Relaxed structures from a DFT study of the gas-phase insertion NbI5 + SiCl2 → Nb(SiCl2I)I4

They can include metastable forms and fragments. Learned potentials proposed many of the starting structures.

A free molecule (2 Cl, 5 I, 1 Nb and 1 Si atoms, singlet), relaxed in ωB97X-D3(BJ):
9
pbc="F F F"
Nb -0.639 -0.427 0.821
Cl 0.239 2.208 -2.224
Si 0.62 0.475 -1.218
Cl 1.599 -0.618 -2.635
I 2.105 0.911 0.698
I 0.662 -2.585 0.083
I -2.952 -1.466 0.341
I -0.076 -0.529 3.372
I -1.558 2.031 0.761

The reactants' complex (2 Cl, 5 I, 1 Nb and 1 Si atoms, singlet), relaxed in ωB97X-D3(BJ):
9
pbc="F F F"
Nb -0.421 0.215 1.042
I -0.581 -1.113 3.241
I -2.457 -1.013 -0.115
I -1.732 2.366 1.617
I 1.958 1.212 1.56
I 1.102 -1.85 -0.226
Cl -0.034 1.23 -1.309
Si 0.158 -0.746 -2.472
Cl 2.008 -0.301 -3.338
